Relaxed crystal structures

NiMnF4 (C2/c), relaxed in r2SCAN+U:
{"group": "C2/c", "cell": {"a": 11.469, "b": 5.195, "c": 5.083, "beta": 115.26}, "sites": [["Ni", "4c", 0.25, 0.25, 0], ["Mn", "4e", 0, 0.2659, 0.25], ["F", "8f", 0.1542, 0.0777, 0.6002], ["F", "8f", 0.1019, 0.4091, 1.0127]]}
